Relaxed surfaces of CrLiMg4F12 (P21212)

Miller indices refer to the conventional cell with roughly a = 13.9 Å, b = 4.6 Å, c = 6.1 Å. A slab's termination, or an adsorbate's site, needn't be the most stable one. Unless it was free, the lattice is the bulk crystal's, which may come from another functional.

A (310) slab (6 Cr, 72 F, 6 Li and 24 Mg atoms, net moment 18 μB), relaxed in HSE06+D4 with the first 66 atoms held:
108
Lattice="6.0842 0 0 0 19.5542 0 0 0 23.5074" pbc="T T F"
F 0.767 0.079 5.929
F 3.804 13.053 5.932
F 3.799 19.546 5.941
F 0.608 6.557 5.974
F 3.945 6.557 5.983
F 0.764 12.983 6.045
Li 2.274 6.527 6.851
F 2.275 4.492 7.017
Mg 2.28 0.026 7.079
Mg 5.327 0.042 7.06
F 5.314 2.108 7.063
F 5.325 4.56 7.119
F 2.277 8.554 7.076
F 5.325 10.937 7.121
Mg 2.327 13.025 7.123
Mg 5.284 13.002 7.115
F 2.175 17.534 7.123
F 5.431 17.535 7.111
F 2.29 2.042 7.182
Cr 5.323 6.526 7.205
F 5.324 8.493 7.219
F 2.279 11.01 7.198
F 2.173 15.062 7.17
F 5.436 15.058 7.165
Mg 0.785 3.294 7.302
Mg 3.775 3.31 7.307
Mg 3.772 9.75 7.336
Cr 0.759 16.302 7.257
Mg 0.788 9.748 7.375
Li 3.805 16.292 7.366
F 0.749 0.044 8.483
F 3.816 0.023 8.476
F 3.814 13.008 8.484
F 0.632 6.492 8.565
F 3.94 6.495 8.575
F 0.752 12.987 8.585
F 0.762 16.339 9.12
F 0.651 3.31 9.225
F 3.913 3.312 9.227
F 3.801 16.284 9.204
F 0.756 9.739 9.306
F 3.808 9.782 9.251
F 5.324 1.358 10.423
Mg 5.29 16.328 10.447
F 5.331 18.295 10.428
Mg 0.794 0.034 10.468
Mg 3.774 0.024 10.456
F 2.287 1.306 10.481
Li 2.284 3.265 10.504
Cr 5.325 3.265 10.504
F 2.287 5.224 10.526
Mg 0.794 6.496 10.54
F 2.279 7.828 10.534
F 2.158 11.742 10.544
F 5.443 11.731 10.543
Cr 0.752 13.042 10.504
Li 3.805 13.042 10.504
F 2.158 14.343 10.463
F 5.443 14.353 10.464
Mg 2.317 16.302 10.455
F 2.279 18.257 10.473
F 5.324 5.172 10.584
Mg 3.774 6.506 10.551
F 5.331 7.79 10.579
Mg 2.317 9.783 10.553
Mg 5.29 9.757 10.56
F 0.757 16.347 11.7
F 0.645 3.221 11.779
F 3.919 3.218 11.777
F 3.801 9.8 11.799
F 3.807 16.304 11.754
F 0.761 9.746 11.886
F 0.619 0.038 12.439
F 3.956 0.035 12.427
F 0.751 13.097 12.413
F 0.748 6.486 12.524
F 3.817 6.508 12.531
F 3.815 13.073 12.531
Li 3.805 9.794 13.629
Mg 0.788 16.337 13.627
Mg 0.785 3.234 13.698
Mg 3.774 3.218 13.693
Cr 0.759 9.781 13.744
Mg 3.771 16.337 13.664
Cr 5.323 0.004 13.792
F 2.289 4.485 13.817
F 2.167 11.017 13.839
F 5.441 11.02 13.844
F 2.279 15.077 13.805
F 5.324 17.594 13.781
F 5.324 1.967 13.879
F 5.314 4.412 13.949
Mg 2.28 6.503 13.927
Mg 5.327 6.488 13.948
F 2.17 8.555 13.885
F 5.436 8.555 13.898
Mg 2.33 13.06 13.888
Mg 5.281 13.082 13.897
F 5.323 15.156 13.891
F 2.275 2.047 14.007
F 2.276 17.521 13.952
Li 2.27 0.001 14.25
F 0.764 13.103 14.956
F 0.596 19.528 15.035
F 3.952 19.527 15.022
F 0.767 6.45 15.073
F 3.798 6.537 15.061
F 3.804 13.031 15.078

A (310) slab with CO added as an adsorbate (1 C, 6 Cr, 72 F, 6 Li, 24 Mg and 1 O atoms, net moment 18 μB), relaxed in HSE06+D4 with the first 66 atoms held:
110
Lattice="6.0842 0 0 0 19.5542 0 0 0 23.5074" pbc="T T F"
F 0.767 0.079 5.929
F 3.804 13.053 5.932
F 3.799 19.546 5.941
F 0.608 6.557 5.974
F 3.945 6.557 5.983
F 0.764 12.983 6.045
Li 2.274 6.527 6.851
F 2.275 4.492 7.017
Mg 2.28 0.026 7.079
Mg 5.327 0.042 7.06
F 5.314 2.108 7.063
F 5.325 4.56 7.119
F 2.277 8.554 7.076
F 5.325 10.937 7.121
Mg 2.327 13.025 7.123
Mg 5.284 13.002 7.115
F 2.175 17.534 7.123
F 5.431 17.535 7.111
F 2.29 2.042 7.182
Cr 5.323 6.526 7.205
F 5.324 8.493 7.219
F 2.279 11.01 7.198
F 2.173 15.062 7.17
F 5.436 15.058 7.165
Mg 0.785 3.294 7.302
Mg 3.775 3.31 7.307
Mg 3.772 9.75 7.336
Cr 0.759 16.302 7.257
Mg 0.788 9.748 7.375
Li 3.805 16.292 7.366
F 0.749 0.044 8.483
F 3.816 0.023 8.476
F 3.814 13.008 8.484
F 0.632 6.492 8.565
F 3.94 6.495 8.575
F 0.752 12.987 8.585
F 0.762 16.339 9.12
F 0.651 3.31 9.225
F 3.913 3.312 9.227
F 3.801 16.284 9.204
F 0.756 9.739 9.306
F 3.808 9.782 9.251
F 5.324 1.358 10.423
Mg 5.29 16.328 10.447
F 5.331 18.295 10.428
Mg 0.794 0.034 10.468
Mg 3.774 0.024 10.456
F 2.287 1.306 10.481
Li 2.284 3.265 10.504
Cr 5.325 3.265 10.504
F 2.287 5.224 10.526
Mg 0.794 6.496 10.54
F 2.279 7.828 10.534
F 2.158 11.742 10.544
F 5.443 11.731 10.543
Cr 0.752 13.042 10.504
Li 3.805 13.042 10.504
F 2.158 14.343 10.463
F 5.443 14.353 10.464
Mg 2.317 16.302 10.455
F 2.279 18.257 10.473
F 5.324 5.172 10.584
Mg 3.774 6.506 10.551
F 5.331 7.79 10.579
Mg 2.317 9.783 10.553
Mg 5.29 9.757 10.56
F 0.757 16.345 11.704
F 0.644 3.223 11.783
F 3.922 3.224 11.784
F 3.801 9.802 11.777
F 3.807 16.299 11.758
F 0.761 9.747 11.882
F 0.617 0.037 12.439
F 3.953 0.033 12.43
F 0.751 13.117 12.418
F 0.748 6.453 12.528
F 3.818 6.481 12.532
F 3.816 13.106 12.528
Li 3.807 9.79 13.572
Mg 0.789 16.335 13.629
Mg 0.786 3.237 13.699
Mg 3.777 3.231 13.7
Mg 3.773 16.321 13.669
Cr 5.322 0.003 13.794
F 2.195 8.551 13.829
F 5.412 8.551 13.84
Cr 0.76 9.783 13.79
F 2.192 11.021 13.785
F 5.419 11.024 13.791
F 2.273 15.067 13.836
F 5.323 17.59 13.785
F 5.324 1.969 13.881
F 2.285 4.493 13.855
Mg 2.281 6.519 13.918
Mg 5.327 6.505 13.937
Mg 2.33 13.044 13.874
Mg 5.284 13.064 13.883
F 5.331 15.148 13.918
F 2.28 2.052 14.002
F 5.322 4.419 13.979
F 2.282 17.514 13.951
Li 2.277 0.001 14.231
F 0.765 13.035 14.966
F 0.602 19.528 15.03
F 3.953 19.528 15.025
F 0.766 6.532 15.083
F 3.8 6.561 15.066
F 3.806 13 15.077
C 0.764 9.823 15.938
O 0.765 9.843 17.049
